Relaxed structures from a DFT study of SiCl3N(C(CH3)(NCH3))(CH3) adsorbed on Ni/Si-terminated NiSi(111)

They can include metastable forms and reference structures, such as a clean host or a free molecule. Learned potentials proposed many of the starting structures, and made any amorphous part.

A slab (C4Cl3H9N2Ni56Si65), relaxed in rev-vdW-DF2 with the first 68 atoms held:
139
Lattice="12.7812 0 0 -2.3901 12.0786 0 0 0 27.5" pbc="T T F"
Si 12.391 1.375 6
Si 5.402 4.395 6
Si 11.195 7.415 6
Si 4.207 10.434 6
Ni 7.761 0.351 6.214
Ni 0.773 3.371 6.214
Ni 6.566 6.391 6.214
Ni -0.422 9.41 6.214
Si 2.795 2.331 6.349
Si 8.588 5.351 6.349
Si 1.6 8.37 6.349
Si 7.393 11.39 6.349
Si 8.068 2.721 6.425
Si 1.08 5.741 6.425
Si 6.873 8.76 6.425
Si -0.115 11.78 6.425
Ni 10.09 1.681 6.56
Ni 3.102 4.701 6.56
Ni 8.895 7.721 6.56
Ni 1.907 10.74 6.56
Si 5.46 0.657 6.774
Si 11.253 3.677 6.774
Si 4.265 6.697 6.774
Si 10.058 9.716 6.774
Ni 4.741 2.824 7.511
Ni 10.534 5.844 7.511
Ni 3.546 8.863 7.511
Ni 9.339 11.883 7.511
Ni 1.213 1.257 7.78
Ni 7.007 4.277 7.78
Ni 0.018 7.296 7.78
Ni 5.811 10.316 7.78
Si 7.483 0.404 8.517
Si 0.494 3.424 8.517
Si 6.288 6.443 8.517
Si -0.701 9.463 8.517
Ni 8.646 2.4 8.731
Ni 1.658 5.42 8.731
Ni 7.451 8.439 8.731
Ni 0.463 11.459 8.731
Si 10.668 1.36 8.866
Si 3.16 1.75 8.942
Si 3.68 4.379 8.866
Si 8.953 4.77 8.942
Si 9.473 7.399 8.866
Si 1.965 7.789 8.942
Si 2.485 10.419 8.866
Si 7.758 10.809 8.942
Ni 5.182 0.71 9.077
Ni 10.975 3.73 9.077
Ni 3.987 6.749 9.077
Ni 9.78 9.769 9.077
Si 6.345 2.706 9.291
Si -0.643 5.725 9.291
Si 5.15 8.745 9.291
Si -1.838 11.765 9.291
Ni -0.167 1.853 10.028
Ni 5.627 4.873 10.028
Ni -1.362 7.892 10.028
Ni 4.432 10.912 10.028
Ni 9.087 0.286 10.296
Ni 2.099 3.305 10.296
Ni 7.892 6.325 10.296
Ni 0.903 9.345 10.296
Si 8.368 2.453 11.033
Si 1.38 5.472 11.033
Si 7.173 8.492 11.033
Si 0.185 11.512 11.033
Ni 3.735 1.418 11.225
Ni 9.52 4.437 11.209
Ni 2.532 7.463 11.227
Ni 8.322 10.504 11.248
Si 5.762 0.364 11.437
Si 11.533 3.383 11.418
Si 4.544 6.4 11.412
Si 10.332 9.422 11.418
Si 11.024 0.79 11.467
Si 4.031 3.787 11.487
Si 9.817 6.808 11.497
Si 2.832 9.836 11.478
Ni 6.057 2.738 11.578
Ni -0.94 5.761 11.573
Ni 4.855 8.783 11.57
Ni -2.131 11.804 11.58
Si 1.448 1.724 11.789
Si 7.232 4.745 11.788
Si 0.244 7.761 11.793
Si 6.028 10.78 11.756
Ni 0.698 3.906 12.535
Ni 6.486 6.928 12.541
Ni -0.5 9.942 12.53
Ni 7.689 0.903 12.624
Ni 2.942 5.346 12.849
Ni 9.941 2.331 12.866
Ni 8.738 8.371 12.866
Ni 1.752 11.386 12.856
Si 3.429 1.372 13.624
Si 9.202 4.409 13.579
Si 2.215 7.4 13.628
Si 7.975 10.432 13.607
Ni 11.507 0.448 13.692
Ni 4.496 3.491 13.723
Ni 10.304 6.503 13.731
Ni 3.307 9.506 13.7
Si 6.416 2.368 13.942
Si -0.552 5.351 13.944
Si 5.239 8.38 13.917
Ni 5.631 10.66 13.933
Si -1.738 11.385 13.939
Ni 1.063 1.589 13.98
Si 11.911 2.824 14.005
Ni 6.834 4.646 13.98
Si 4.89 5.863 14.009
Ni -0.143 7.638 13.986
Si 10.703 8.875 14.025
Si 3.693 11.884 14.027
Si 1.086 9.566 14.244
Si 9.315 0.523 14.291
Si 2.276 3.527 14.252
Si 8.08 6.554 14.256
H 9.842 2.867 15.904
N 9.025 0.955 16.13
H 8.003 9.876 16.08
H 8.09 2.893 16.196
C 9.032 2.39 16.471
H 8.433 11.51 16.663
C 7.885 10.593 16.906
C 8.438 0.146 17.01
N 6.456 10.924 17.144
Cl 6.361 7.859 17.373
Cl 3.563 9.647 17.434
H 6.806 1.47 17.473
H 9.232 2.525 17.543
H 8.302 10.148 17.823
Si 5.534 9.634 17.921
C 7.405 0.685 17.952
H 4.339 11.98 18.31
H 7.9 1.111 18.842
Cl 5.741 9.841 19.952

A slab (C4Cl3H9N2Ni56Si65), relaxed in rev-vdW-DF2 with the first 68 atoms held:
139
Lattice="12.7812 0 0 -2.3901 12.0786 0 0 0 27.5" pbc="T T F"
Si 12.391 1.375 6
Si 5.402 4.395 6
Si 11.195 7.415 6
Si 4.207 10.434 6
Ni 7.761 0.351 6.214
Ni 0.773 3.371 6.214
Ni 6.566 6.391 6.214
Ni -0.422 9.41 6.214
Si 2.795 2.331 6.349
Si 8.588 5.351 6.349
Si 1.6 8.37 6.349
Si 7.393 11.39 6.349
Si 8.068 2.721 6.425
Si 1.08 5.741 6.425
Si 6.873 8.76 6.425
Si -0.115 11.78 6.425
Ni 10.09 1.681 6.56
Ni 3.102 4.701 6.56
Ni 8.895 7.721 6.56
Ni 1.907 10.74 6.56
Si 5.46 0.657 6.774
Si 11.253 3.677 6.774
Si 4.265 6.697 6.774
Si 10.058 9.716 6.774
Ni 4.741 2.824 7.511
Ni 10.534 5.844 7.511
Ni 3.546 8.863 7.511
Ni 9.339 11.883 7.511
Ni 1.213 1.257 7.78
Ni 7.007 4.277 7.78
Ni 0.018 7.296 7.78
Ni 5.811 10.316 7.78
Si 7.483 0.404 8.517
Si 0.494 3.424 8.517
Si 6.288 6.443 8.517
Si -0.701 9.463 8.517
Ni 8.646 2.4 8.731
Ni 1.658 5.42 8.731
Ni 7.451 8.439 8.731
Ni 0.463 11.459 8.731
Si 10.668 1.36 8.866
Si 3.16 1.75 8.942
Si 3.68 4.379 8.866
Si 8.953 4.77 8.942
Si 9.473 7.399 8.866
Si 1.965 7.789 8.942
Si 2.485 10.419 8.866
Si 7.758 10.809 8.942
Ni 5.182 0.71 9.077
Ni 10.975 3.73 9.077
Ni 3.987 6.749 9.077
Ni 9.78 9.769 9.077
Si 6.345 2.706 9.291
Si -0.643 5.725 9.291
Si 5.15 8.745 9.291
Si -1.838 11.765 9.291
Ni -0.167 1.853 10.028
Ni 5.627 4.873 10.028
Ni -1.362 7.892 10.028
Ni 4.432 10.912 10.028
Ni 9.087 0.286 10.296
Ni 2.099 3.305 10.296
Ni 7.892 6.325 10.296
Ni 0.903 9.345 10.296
Si 8.368 2.453 11.033
Si 1.38 5.472 11.033
Si 7.173 8.492 11.033
Si 0.185 11.512 11.033
Ni 3.719 1.425 11.213
Ni 9.515 4.434 11.229
Ni 2.525 7.46 11.225
Ni 8.345 10.498 11.244
Si 5.707 0.362 11.398
Si 11.53 3.379 11.415
Si 4.53 6.396 11.413
Si 10.346 9.419 11.42
Si 11.021 0.781 11.499
Si 4.028 3.782 11.488
Si 9.82 6.807 11.492
Si 2.82 9.826 11.506
Ni 6.045 2.728 11.553
Ni -0.938 5.76 11.57
Ni 4.856 8.777 11.588
Ni -2.136 11.808 11.59
Si 6.076 10.747 11.711
Si 1.445 1.726 11.79
Si 7.231 4.739 11.778
Si 0.239 7.77 11.794
Ni 7.649 0.873 12.511
Ni 6.482 6.897 12.517
Ni 0.692 3.91 12.551
Ni -0.506 9.963 12.555
Ni 9.905 2.32 12.868
Ni 2.948 5.32 12.863
Ni 8.741 8.37 12.857
Ni 1.792 11.395 12.929
Si 3.41 1.354 13.613
Si 9.2 4.389 13.633
Si 2.19 7.376 13.632
Ni 4.563 3.421 13.716
Ni 10.293 6.5 13.724
Si 7.993 10.428 13.652
Ni 11.393 0.46 13.775
Ni 3.294 9.474 13.753
Ni 5.671 10.458 13.843
Si 6.607 2.403 13.941
Si -0.553 5.371 13.93
Si 3.835 11.769 13.949
Ni 1.025 1.605 13.969
Si 11.866 2.837 13.977
Ni 6.859 4.649 13.976
Si 4.897 5.796 14.034
Ni -0.163 7.652 13.984
Si 5.145 8.234 13.966
Si 10.684 8.883 14.029
Si -1.804 11.415 13.953
Si 2.316 3.497 14.242
Si 8.072 6.571 14.244
Si 9.1 0.506 14.254
Si 1.082 9.558 14.257
N 6.605 1.056 15.386
C 8.009 0.831 15.943
H 4.729 1.74 16.104
C 5.52 1.042 16.414
H 6.836 3.353 16.358
H 5.075 10.849 16.421
H 5.088 0.032 16.496
N 8.515 2.056 16.635
C 5.594 11.701 16.887
Cl 11.299 0.622 17.102
C 7.596 3.114 17.114
H 6.613 11.37 17.12
Cl 10.896 3.904 17.341
H 8.17 4.042 17.258
H 5.891 1.344 17.398
Si 9.96 2.094 17.569
H 5.095 11.95 17.837
H 7.102 2.865 18.069
Cl 9.535 1.909 19.58

A slab (C4Cl3H9N2Ni56Si65), relaxed in rev-vdW-DF2 with the first 68 atoms held:
139
Lattice="12.7812 0 0 -2.3901 12.0786 0 0 0 27.5" pbc="T T F"
Si 12.391 1.375 6
Si 5.402 4.395 6
Si 11.195 7.415 6
Si 4.207 10.434 6
Ni 7.761 0.351 6.214
Ni 0.773 3.371 6.214
Ni 6.566 6.391 6.214
Ni -0.422 9.41 6.214
Si 2.795 2.331 6.349
Si 8.588 5.351 6.349
Si 1.6 8.37 6.349
Si 7.393 11.39 6.349
Si 8.068 2.721 6.425
Si 1.08 5.741 6.425
Si 6.873 8.76 6.425
Si -0.115 11.78 6.425
Ni 10.09 1.681 6.56
Ni 3.102 4.701 6.56
Ni 8.895 7.721 6.56
Ni 1.907 10.74 6.56
Si 5.46 0.657 6.774
Si 11.253 3.677 6.774
Si 4.265 6.697 6.774
Si 10.058 9.716 6.774
Ni 4.741 2.824 7.511
Ni 10.534 5.844 7.511
Ni 3.546 8.863 7.511
Ni 9.339 11.883 7.511
Ni 1.213 1.257 7.78
Ni 7.007 4.277 7.78
Ni 0.018 7.296 7.78
Ni 5.811 10.316 7.78
Si 7.483 0.404 8.517
Si 0.494 3.424 8.517
Si 6.288 6.443 8.517
Si -0.701 9.463 8.517
Ni 8.646 2.4 8.731
Ni 1.658 5.42 8.731
Ni 7.451 8.439 8.731
Ni 0.463 11.459 8.731
Si 10.668 1.36 8.866
Si 3.16 1.75 8.942
Si 3.68 4.379 8.866
Si 8.953 4.77 8.942
Si 9.473 7.399 8.866
Si 1.965 7.789 8.942
Si 2.485 10.419 8.866
Si 7.758 10.809 8.942
Ni 5.182 0.71 9.077
Ni 10.975 3.73 9.077
Ni 3.987 6.749 9.077
Ni 9.78 9.769 9.077
Si 6.345 2.706 9.291
Si -0.643 5.725 9.291
Si 5.15 8.745 9.291
Si -1.838 11.765 9.291
Ni -0.167 1.853 10.028
Ni 5.627 4.873 10.028
Ni -1.362 7.892 10.028
Ni 4.432 10.912 10.028
Ni 9.087 0.286 10.296
Ni 2.099 3.305 10.296
Ni 7.892 6.325 10.296
Ni 0.903 9.345 10.296
Si 8.368 2.453 11.033
Si 1.38 5.472 11.033
Si 7.173 8.492 11.033
Si 0.185 11.512 11.033
Ni 2.534 7.453 11.243
Ni 8.319 10.479 11.224
Ni 3.719 1.449 11.267
Ni 9.518 4.466 11.253
Si 5.711 0.346 11.413
Si 11.534 3.392 11.413
Si 4.018 3.832 11.429
Si 4.55 6.418 11.384
Si 10.335 9.425 11.409
Si 11.01 0.776 11.49
Ni 6.045 2.73 11.55
Si 9.823 6.831 11.49
Ni 4.851 8.775 11.545
Si 2.834 9.815 11.502
Ni -0.943 5.774 11.595
Ni -2.139 11.8 11.57
Si 1.423 1.729 11.795
Si 7.238 4.718 11.772
Si 0.249 7.766 11.794
Si 6.04 10.773 11.784
Ni 7.672 0.865 12.493
Ni 0.686 3.921 12.548
Ni -0.498 9.942 12.532
Ni 6.452 6.931 12.612
Ni 9.933 2.358 12.853
Ni 3.001 5.356 12.934
Ni 8.724 8.383 12.861
Ni 1.736 11.347 12.862
Ni 4.476 3.357 13.575
Si 2.221 7.396 13.647
Si 8 10.443 13.624
Ni 11.485 0.469 13.72
Si 3.346 1.282 13.657
Si 9.19 4.422 13.654
Ni 3.342 9.492 13.746
Ni 10.241 6.516 13.759
Si 6.398 2.235 13.905
Si 5.376 8.52 13.856
Si -1.766 11.386 13.937
Ni 1.016 1.592 13.99
Si 11.881 2.848 14.034
Ni 6.858 4.493 13.951
Si -0.609 5.361 13.965
Si 4.978 5.787 14.003
Ni -0.156 7.631 13.98
Si 10.698 8.877 13.984
Ni 5.657 10.749 13.98
Si 3.683 11.872 14.022
Si 9.272 0.569 14.208
Si 2.292 3.485 14.201
Si 7.998 6.62 14.284
Si 1.092 9.541 14.261
N 5.909 5.491 15.577
C 6.991 6.414 16.026
H 4.463 4.083 16.172
H 4.357 7.142 16.344
C 5.33 4.602 16.607
H 8.225 4.732 16.638
N 6.404 7.687 16.588
H 6.053 3.834 16.919
Cl 9.262 8.962 16.944
C 7.898 5.704 17.038
C 4.997 7.668 17.063
H 4.625 8.7 17.116
H 8.802 6.298 17.227
H 4.999 5.162 17.494
Si 7.317 8.8 17.545
Cl 6.466 10.658 17.475
H 7.388 5.541 18
H 4.886 7.202 18.058
Cl 7.335 8.244 19.534
